Relaxed structures from a DFT study of these cases:
- the reaction Hf* + F* + HCOOH(g) → Hf(HCOO)* + HF(g) at the added Hf atom (originally bonded to 6 F) on HfF4(100) with one added HfF4 unit
- the reaction Hf(HCOO)* + 3 F* → HfF3(HCOO)(g) at the added Hf atom (originally bonded to 6 F) on HfF4(100) with one added HfF4 unit
- the reaction Hf* + 4 F* → HfF4(g) at the added Hf atom (originally bonded to 6 F) on HfF4(100) with one added HfF4 unit
- the reaction Hf* + 4 F* + HCOOH(g) → HfF3(HCOO)(g) + HF(g) at the added Hf atom (originally bonded to 6 F) on HfF4(100) with one added HfF4 unit
- the etch reaction HfF4(s) + HCOOH(g) → HfF3(HCOO)(g) + HF(g) of bulk HfF4 (C2/c)
- the added Hf atom (originally bonded to 6 F) carrying 1 HCOO (the surface has 1 F fewer) on HfF4(100) with one added HfF4 unit

They can include metastable forms and reference structures, such as a clean host or a free molecule. Learned potentials proposed many of the starting structures, and made any amorphous part.

A slab (CF131HHf33O2), relaxed in r2SCAN+rVV10 with the first 54 atoms held:
168
Lattice="12.5099 0 0 -3.1301 12.1119 0 0 0 35" pbc="T T F"
F 6.862 3.337 6
F -0.847 4.198 6.009
F -0.958 9.393 6
F 3.844 10.254 6.009
F 12.185 1.041 6.611
F 3.534 3.062 6.595
F 4.365 7.097 6.611
F 8.224 9.118 6.595
F 9.27 5.714 6.898
F 1.45 11.769 6.898
F 7.005 0.626 7.086
F -0.815 6.682 7.086
F 9.272 3.13 7.294
F 1.452 9.186 7.294
Hf 7.364 2.529 7.61
Hf 10.753 4.718 7.566
Hf -0.456 8.585 7.61
Hf 2.933 10.774 7.566
F 1.586 2.205 8.095
F 6.276 8.261 8.095
F 4.196 5.037 8.199
F 8.885 11.093 8.199
F 5.468 2.561 8.308
F 10.158 8.617 8.308
F 11.482 2.902 8.389
F 3.661 8.958 8.389
Hf -0.117 1.059 8.47
Hf 3.429 3.119 8.461
Hf 4.573 7.115 8.47
Hf 8.118 9.175 8.461
F 7.421 4.031 8.985
F -0.319 5.206 9.028
F -0.399 10.087 8.985
F 4.371 11.262 9.028
F 1.973 4.347 9.243
F 6.662 10.404 9.243
F 10.512 0.708 9.254
F 3.602 1.217 9.28
F 8.157 1.512 9.276
F 6.129 6.044 9.302
F 2.691 6.764 9.254
F 8.292 7.274 9.28
F 0.337 7.568 9.277
F -1.691 12.1 9.302
F 9.638 5.04 9.384
F 1.818 11.096 9.384
F 0.243 1.979 10.409
F 4.248 3.604 10.396
Hf 7.881 5.522 10.368
Hf 1.084 5.927 10.354
F 4.932 8.034 10.409
F 8.938 9.661 10.396
Hf 0.06 11.578 10.368
Hf 5.774 11.983 10.354
F 7.16 0.322 11.416
F 8.633 3.894 11.44
F 6.272 4.614 11.415
F 2.774 5.397 11.436
F -0.654 6.351 11.431
F 0.879 9.956 11.421
F 5.298 10.259 11.447
F -1.52 10.653 11.418
F 7.467 11.456 11.417
F 4.683 0.377 11.489
F 2.292 0.925 11.525
F 9.443 1.517 11.512
F 0.623 4.195 11.473
F 9.332 6.451 11.529
F 6.965 6.977 11.509
F 1.638 7.575 11.485
F 0.005 0.386 12.335
Hf 0.916 2.265 12.34
Hf 4.381 4.425 12.319
Hf 5.608 8.325 12.327
Hf 9.08 10.48 12.308
F 2.786 3.076 12.382
F 4.678 6.448 12.379
F 7.48 9.131 12.35
F 5.194 2.58 12.712
F 11.435 2.579 12.724
F 3.606 8.634 12.704
F 9.873 8.629 12.706
F 10.316 4.759 13.011
Hf 5.956 0.712 13.121
F 7.551 2.072 13.13
Hf 9.426 2.878 13.102
F -0.236 8.084 13.087
Hf 1.614 8.915 13.1
F 2.519 10.81 13.114
Hf 10.647 6.785 13.152
F 0.229 10.28 13.834
F 3.966 0.63 13.875
F 5.688 4.755 13.926
F 1.914 6.948 13.93
F 5.588 9.658 13.916
F -2.14 10.81 13.938
F 4.506 11.856 13.893
F 9.759 1.006 14.017
F 0.918 3.596 13.985
F 8.068 4.207 13.99
F 3.187 4.838 14.05
F -0.283 5.725 13.987
F 6.346 7.268 14.011
F 7.86 10.945 13.956
F 1.568 1.211 14.06
F 8.76 6.567 14.074
F 10.166 3.276 15.004
F -1.705 7.65 15.027
F 2.301 9.139 15.047
Hf 6.126 11.319 15.048
Hf -0.605 11.726 15.03
F 6.066 1.409 15.09
Hf 1.405 5.281 15.065
Hf 7.143 5.674 15.091
F 1.417 11.314 15.72
F 0.477 6.889 16.031
F 8.371 0.773 16.144
F 5.373 6.05 16.11
F 6.928 9.717 16.068
F 4.445 10.503 16.05
F 6.637 3.838 16.179
F -0.795 9.978 16.161
F -2.337 11.971 16.201
F 2.301 3.681 16.253
F -0.11 4.422 16.252
F 8.739 5.118 16.277
F 7.538 12.101 16.341
F 2.939 1.051 16.44
F 7.548 7.254 16.399
F 2.715 6.093 16.455
Hf 10.44 4.12 16.942
Hf 2.597 10.199 16.937
Hf 6.945 1.971 17.003
F 11.321 2.248 17.021
F 10.738 6.136 17.02
F 3.75 8.353 17.041
Hf -0.869 8.035 17.104
F 4.905 2.263 17.349
F 8.784 2.89 17.287
F 9.661 8.497 17.268
F 1.139 8.84 17.321
F 6.356 0.026 17.434
Hf 12.059 0.486 17.776
Hf 4.205 6.549 17.777
F 1.056 1.948 17.89
Hf 2.98 2.679 17.876
Hf 7.582 8.737 17.88
F 4.161 4.529 17.979
F 1.045 11.205 18.038
F 8.524 10.578 18.07
F 5.992 7.195 18.36
F 6.103 9.742 18.553
F -0.298 7.17 18.685
F 10.62 4.132 18.806
F -0.956 9.563 18.772
F 6.938 2.15 18.882
O 3.115 9.891 18.952
F -2.047 11.861 18.978
F 3.296 1.096 19.237
F 11.024 0.838 19.304
F 2.339 3.591 19.394
F 3.314 6.828 19.412
F 8.271 8.048 19.495
Hf -0.223 11.199 19.624
C 2.632 9.89 20.108
O 1.465 10.247 20.431
H 3.287 9.55 20.916
F -0.744 11.422 21.418

A slab (CF131HHf33O2), relaxed in r2SCAN+rVV10 with the first 54 atoms held:
168
Lattice="12.5099 0 0 -3.1301 12.1119 0 0 0 35" pbc="T T F"
F 6.862 3.337 6
F -0.847 4.198 6.009
F -0.958 9.393 6
F 3.844 10.254 6.009
F 12.185 1.041 6.611
F 3.534 3.062 6.595
F 4.365 7.097 6.611
F 8.224 9.118 6.595
F 9.27 5.714 6.898
F 1.45 11.769 6.898
F 7.005 0.626 7.086
F -0.815 6.682 7.086
F 9.272 3.13 7.294
F 1.452 9.186 7.294
Hf 7.364 2.529 7.61
Hf 10.753 4.718 7.566
Hf -0.456 8.585 7.61
Hf 2.933 10.774 7.566
F 1.586 2.205 8.095
F 6.276 8.261 8.095
F 4.196 5.037 8.199
F 8.885 11.093 8.199
F 5.468 2.561 8.308
F 10.158 8.617 8.308
F 11.482 2.902 8.389
F 3.661 8.958 8.389
Hf -0.117 1.059 8.47
Hf 3.429 3.119 8.461
Hf 4.573 7.115 8.47
Hf 8.118 9.175 8.461
F 7.421 4.031 8.985
F -0.319 5.206 9.028
F -0.399 10.087 8.985
F 4.371 11.262 9.028
F 1.973 4.347 9.243
F 6.662 10.404 9.243
F 10.512 0.708 9.254
F 3.602 1.217 9.28
F 8.157 1.512 9.276
F 6.129 6.044 9.302
F 2.691 6.764 9.254
F 8.292 7.274 9.28
F 0.337 7.568 9.277
F -1.691 12.1 9.302
F 9.638 5.04 9.384
F 1.818 11.096 9.384
F 0.243 1.979 10.409
F 4.248 3.604 10.396
Hf 7.881 5.522 10.368
Hf 1.084 5.927 10.354
F 4.932 8.034 10.409
F 8.938 9.661 10.396
Hf 0.06 11.578 10.368
Hf 5.774 11.983 10.354
F 7.154 0.301 11.405
F 6.275 4.614 11.404
F 2.775 5.4 11.427
F -0.663 6.385 11.409
F 0.88 9.952 11.421
F -1.528 10.655 11.423
F 7.465 11.451 11.42
F 4.678 0.373 11.494
F 2.291 0.924 11.524
F 9.447 1.502 11.532
F 8.638 3.914 11.47
F 0.604 4.209 11.462
F 9.356 6.467 11.477
F 6.973 6.982 11.516
F 1.605 7.566 11.516
F 5.301 10.257 11.454
F -0.002 0.389 12.336
Hf 0.914 2.271 12.326
Hf 4.391 4.43 12.311
Hf 5.6 8.332 12.34
Hf 9.067 10.484 12.324
F 2.783 3.086 12.366
F 4.681 6.453 12.366
F 7.474 9.137 12.375
F 5.192 2.585 12.703
F 11.431 2.571 12.713
F 3.593 8.639 12.714
F 9.87 8.628 12.727
F 10.314 4.751 13.019
Hf 5.969 0.719 13.109
F 7.553 2.076 13.066
Hf 9.435 2.862 13.136
Hf 10.637 6.76 13.092
Hf 1.601 8.936 13.122
F 2.528 10.819 13.134
F -0.257 8.102 13.173
F 0.216 10.348 13.795
F 3.999 0.658 13.901
F 5.724 4.762 13.912
F -0.245 5.73 13.911
F 8.687 6.543 13.942
F 5.562 9.67 13.948
F -2.165 10.824 13.942
F 4.512 11.875 13.92
F 1.57 1.226 14.037
F 0.911 3.603 13.951
F 3.201 4.868 14.012
F 1.937 6.98 13.952
F 6.318 7.286 14.022
F 7.821 10.946 13.998
F 9.73 1.017 14.1
F 8.095 4.138 14.077
F 6.125 1.463 15.049
F 10.25 3.26 15.017
Hf 1.413 5.287 15.026
F -1.803 7.444 15.026
Hf -0.615 11.772 15.018
Hf 7.167 5.693 15.092
F 2.199 9.173 15.082
Hf 6.089 11.311 15.123
F 1.301 11.327 15.81
F 0.454 6.85 16.033
F 2.317 3.688 16.1
F 5.359 6.094 16.085
F -0.85 9.932 16.074
F 4.316 10.534 16.099
F 6.716 3.959 16.235
F -0.109 4.415 16.222
F 8.931 5.221 16.194
F 6.807 9.69 16.157
F -2.324 11.968 16.194
F 8.341 0.729 16.255
F 2.918 1.135 16.377
F 7.547 7.229 16.403
F 2.708 6.084 16.457
F 7.541 12.041 16.452
Hf -0.963 8.058 16.928
Hf 6.911 2.018 16.98
Hf 10.483 4.096 16.974
F 9.572 8.594 16.963
Hf 2.471 10.225 17.048
F 11.343 2.2 17.108
F 4.902 2.424 17.093
F 8.774 2.927 17.227
F 3.618 8.4 17.152
F 10.909 6.133 17.342
F 1.041 8.783 17.341
F 6.156 0.118 17.426
Hf 12.162 0.433 17.846
Hf 2.988 2.786 17.789
Hf 4.199 6.576 17.769
F 1.117 1.899 17.924
Hf 7.631 8.731 17.899
F 4.258 4.562 17.991
F 8.652 10.539 18.146
F 0.809 11.058 18.183
F 5.964 7.306 18.32
F 10.567 4.034 18.843
F -1.047 8.328 18.778
F 6.292 9.783 18.769
F 6.864 2.201 18.854
F -1.781 11.77 18.938
F 2.088 3.953 18.979
O 3.148 10.128 19.008
F 3.541 1.418 19.135
F 8.434 7.806 19.325
F 3.352 6.767 19.431
F 11.26 0.786 19.452
Hf -0.029 11.573 20.033
C 3.031 10.724 20.117
O 2.005 11.308 20.537
F -0.489 9.937 20.815
H 3.913 10.715 20.767
F 2.666 0.594 21.474

A slab (CF131HHf33O2), relaxed in r2SCAN+rVV10 with the first 54 atoms held:
168
Lattice="12.5099 0 0 -3.1301 12.1119 0 0 0 35" pbc="T T F"
F 6.862 3.337 6
F -0.847 4.198 6.009
F -0.958 9.393 6
F 3.844 10.254 6.009
F 12.185 1.041 6.611
F 3.534 3.062 6.595
F 4.365 7.097 6.611
F 8.224 9.118 6.595
F 9.27 5.714 6.898
F 1.45 11.769 6.898
F 7.005 0.626 7.086
F -0.815 6.682 7.086
F 9.272 3.13 7.294
F 1.452 9.186 7.294
Hf 7.364 2.529 7.61
Hf 10.753 4.718 7.566
Hf -0.456 8.585 7.61
Hf 2.933 10.774 7.566
F 1.586 2.205 8.095
F 6.276 8.261 8.095
F 4.196 5.037 8.199
F 8.885 11.093 8.199
F 5.468 2.561 8.308
F 10.158 8.617 8.308
F 11.482 2.902 8.389
F 3.661 8.958 8.389
Hf -0.117 1.059 8.47
Hf 3.429 3.119 8.461
Hf 4.573 7.115 8.47
Hf 8.118 9.175 8.461
F 7.421 4.031 8.985
F -0.319 5.206 9.028
F -0.399 10.087 8.985
F 4.371 11.262 9.028
F 1.973 4.347 9.243
F 6.662 10.404 9.243
F 10.512 0.708 9.254
F 3.602 1.217 9.28
F 8.157 1.512 9.276
F 6.129 6.044 9.302
F 2.691 6.764 9.254
F 8.292 7.274 9.28
F 0.337 7.568 9.277
F -1.691 12.1 9.302
F 9.638 5.04 9.384
F 1.818 11.096 9.384
F 0.243 1.979 10.409
F 4.248 3.604 10.396
Hf 7.881 5.522 10.368
Hf 1.084 5.927 10.354
F 4.932 8.034 10.409
F 8.938 9.661 10.396
Hf 0.06 11.578 10.368
Hf 5.774 11.983 10.354
F 7.172 0.318 11.419
F 6.287 4.593 11.418
F 2.771 5.391 11.43
F -0.662 6.393 11.412
F 0.861 9.915 11.379
F 5.285 10.252 11.446
F -1.52 10.652 11.418
F 7.446 11.441 11.419
F 4.657 0.384 11.511
F 2.285 0.932 11.508
F 9.461 1.521 11.51
F 8.676 3.919 11.464
F 0.606 4.206 11.475
F 9.353 6.437 11.517
F 6.973 6.969 11.521
F 1.621 7.552 11.531
F -0.022 0.389 12.29
Hf 0.912 2.269 12.334
Hf 4.387 4.42 12.318
F 4.694 6.433 12.342
Hf 5.606 8.327 12.334
F 7.475 9.124 12.348
Hf 9.067 10.48 12.299
F 2.789 3.078 12.382
F 5.19 2.573 12.722
F 3.61 8.594 12.735
F 9.863 8.626 12.742
F 11.439 2.585 12.766
F 2.588 10.797 12.955
Hf 5.976 0.708 13.123
F 7.564 2.057 13.091
Hf 9.424 2.866 13.13
F 10.328 4.761 13.13
Hf 10.652 6.772 13.134
Hf 1.614 8.948 13.079
F -0.264 8.147 13.164
F -0.141 5.756 13.837
F 0.31 10.392 13.775
F 5.667 4.761 13.945
F 5.587 9.689 13.92
F -2.167 10.834 13.904
F 4.095 0.56 14.006
F 9.722 0.952 14.002
F 1.57 1.155 13.979
F 0.967 3.566 14.009
F 8.04 4.197 13.981
F 3.161 4.896 14.025
F 8.678 6.595 13.987
F 6.281 7.284 14.041
F 7.861 10.932 13.956
F 4.439 11.843 14.036
F 1.914 7.105 14.069
F 2.386 9.405 15.016
Hf -0.66 11.705 15.029
F 6.142 1.499 15.068
F 10.067 3.171 15.06
Hf 1.408 5.296 15.072
Hf 7.149 5.69 15.091
F -1.75 7.362 15.078
Hf 6.155 11.306 15.103
F -0.924 9.692 15.744
F 2.839 1.309 16.114
F -0.24 4.394 16.089
F 6.982 9.681 16.066
F 8.436 0.763 16.243
F 6.708 3.907 16.216
F 8.861 5.183 16.177
F 5.368 6.053 16.154
F 0.425 6.745 16.153
F 4.527 10.444 16.182
F 1.021 11.269 16.187
F -2.221 11.847 16.349
F 7.636 12.053 16.343
F 2.208 3.859 16.408
F 2.8 6.272 16.355
F 7.519 7.218 16.453
Hf 2.593 10.196 16.938
Hf 6.967 1.997 16.984
Hf 10.448 4.109 16.984
Hf -0.923 8.083 17.042
F 11.296 2.214 17.07
F 1.094 8.811 17.085
F 4.927 2.329 17.195
F 9.607 8.471 17.207
F 6.254 0.041 17.279
F 10.784 6.138 17.31
F 8.756 2.966 17.369
F 3.639 8.491 17.503
Hf 3.014 2.543 17.831
Hf 4.168 6.506 17.819
Hf 12.092 0.462 17.886
F 1.04 1.979 17.868
Hf 7.563 8.732 17.912
F 4.094 4.513 18.01
F 8.541 10.544 18.146
F -0.942 9.855 18.186
F 5.923 7.206 18.417
F 6.079 9.755 18.544
F 3.343 0.66 18.565
F 1.807 10.543 18.717
F 10.718 4.057 18.841
F 6.869 2.063 18.858
O -0.266 7.432 18.903
F -2.068 11.962 19.145
F 10.922 0.804 19.305
F 3.102 6.612 19.375
F 8.282 7.977 19.481
F 2.684 3.074 19.606
Hf -0.24 11.004 19.826
C 0.299 7.851 19.963
O 0.418 9.036 20.323
H 0.718 7.078 20.616
F 0.978 11.894 20.953
F -1.462 10.641 21.206

A slab (CF131HHf33O2), relaxed in r2SCAN+rVV10 with the first 54 atoms held:
168
Lattice="12.5099 0 0 -3.1301 12.1119 0 0 0 35" pbc="T T F"
F 6.862 3.337 6
F -0.847 4.198 6.009
F -0.958 9.393 6
F 3.844 10.254 6.009
F 12.185 1.041 6.611
F 3.534 3.062 6.595
F 4.365 7.097 6.611
F 8.224 9.118 6.595
F 9.27 5.714 6.898
F 1.45 11.769 6.898
F 7.005 0.626 7.086
F -0.815 6.682 7.086
F 9.272 3.13 7.294
F 1.452 9.186 7.294
Hf 7.364 2.529 7.61
Hf 10.753 4.718 7.566
Hf -0.456 8.585 7.61
Hf 2.933 10.774 7.566
F 1.586 2.205 8.095
F 6.276 8.261 8.095
F 4.196 5.037 8.199
F 8.885 11.093 8.199
F 5.468 2.561 8.308
F 10.158 8.617 8.308
F 11.482 2.902 8.389
F 3.661 8.958 8.389
Hf -0.117 1.059 8.47
Hf 3.429 3.119 8.461
Hf 4.573 7.115 8.47
Hf 8.118 9.175 8.461
F 7.421 4.031 8.985
F -0.319 5.206 9.028
F -0.399 10.087 8.985
F 4.371 11.262 9.028
F 1.973 4.347 9.243
F 6.662 10.404 9.243
F 10.512 0.708 9.254
F 3.602 1.217 9.28
F 8.157 1.512 9.276
F 6.129 6.044 9.302
F 2.691 6.764 9.254
F 8.292 7.274 9.28
F 0.337 7.568 9.277
F -1.691 12.1 9.302
F 9.638 5.04 9.384
F 1.818 11.096 9.384
F 0.243 1.979 10.409
F 4.248 3.604 10.396
Hf 7.881 5.522 10.368
Hf 1.084 5.927 10.354
F 4.932 8.034 10.409
F 8.938 9.661 10.396
Hf 0.06 11.578 10.368
Hf 5.774 11.983 10.354
F 7.159 0.326 11.41
F 8.659 3.908 11.449
F 6.279 4.593 11.418
F 2.767 5.391 11.437
F -0.647 6.388 11.427
F 0.877 9.93 11.393
F 5.286 10.256 11.443
F -1.51 10.647 11.421
F 7.456 11.444 11.41
F 4.662 0.374 11.515
F 2.289 0.93 11.512
F 9.449 1.515 11.518
F 0.612 4.2 11.479
F 9.347 6.444 11.512
F 6.968 6.964 11.524
F 1.631 7.563 11.513
F -0.007 0.385 12.297
Hf 0.914 2.265 12.347
Hf 4.379 4.42 12.32
F 4.684 6.434 12.346
Hf 5.608 8.323 12.328
F 7.481 9.121 12.34
Hf 9.083 10.478 12.292
F 2.785 3.076 12.384
F 5.177 2.569 12.739
F 11.437 2.585 12.749
F 3.613 8.605 12.732
F 9.871 8.63 12.728
F 2.584 10.796 13.032
Hf 5.973 0.709 13.12
F 7.551 2.077 13.11
Hf 9.425 2.885 13.114
F 10.328 4.767 13.069
Hf 1.611 8.931 13.081
Hf 10.645 6.78 13.152
F -0.256 8.134 13.162
F 0.303 10.371 13.794
F 5.674 4.754 13.933
F -0.181 5.752 13.893
F 5.606 9.683 13.901
F -2.161 10.823 13.932
F 7.867 10.952 13.918
F 4.507 11.866 13.935
F 4.081 0.553 14.002
F 9.748 1.011 14.016
F 1.573 1.15 14.006
F 0.948 3.572 14.022
F 8.053 4.206 13.984
F 3.163 4.863 14.048
F 8.664 6.586 13.979
F 1.929 7.044 14.021
F 6.266 7.276 14.039
F 10.108 3.261 15.032
F 2.326 9.291 15.031
Hf 6.171 11.327 15.038
F 6.137 1.401 15.105
Hf 1.401 5.304 15.089
Hf 7.141 5.684 15.08
F -1.783 7.396 15.064
Hf -0.638 11.688 15.061
F -0.862 9.744 15.841
F 6.985 9.735 16.044
F 5.377 5.99 16.148
F 0.457 6.895 16.134
F 4.522 10.481 16.057
F 10.798 0 16.224
F 8.428 0.725 16.244
F 2.884 1.269 16.156
F 6.694 3.841 16.187
F -0.199 4.472 16.164
F 8.807 5.2 16.226
F 1.122 11.256 16.189
F 2.204 3.779 16.402
F 2.753 6.159 16.417
F 7.502 7.26 16.4
F -2.213 11.869 16.398
Hf 2.699 10.149 16.899
Hf 6.975 1.963 17.002
F 11.333 2.275 16.976
Hf 10.437 4.15 16.969
F 3.794 8.346 17.063
Hf -0.904 8.114 17.158
F 9.608 8.49 17.238
F 4.934 2.288 17.307
F 8.769 2.94 17.311
F 10.788 6.151 17.292
F 1.146 8.95 17.345
F 3.12 12.106 17.375
Hf 11.991 0.512 17.818
Hf 4.203 6.495 17.804
F 1.017 1.939 17.908
Hf 2.992 2.521 17.855
Hf 7.555 8.742 17.881
F 4.048 4.51 18.065
F 8.493 10.588 18.082
F -0.997 9.985 18.307
F 5.977 7.163 18.392
F 6.031 9.732 18.478
F 3.218 0.599 18.62
F 10.673 4.025 18.825
F 6.945 2.036 18.881
F -0.395 7.569 18.893
O 3.001 10.003 18.931
F 10.61 0.818 19.052
F 3.24 6.887 19.378
F -2.429 12.072 19.389
F 8.235 8.08 19.505
F 2.672 3.037 19.633
C 2.363 9.93 20.013
Hf -0.692 11.166 20.016
O 1.184 10.314 20.151
H 2.886 9.513 20.878
F -1.626 9.943 21.087
F 2.841 0.349 21.33
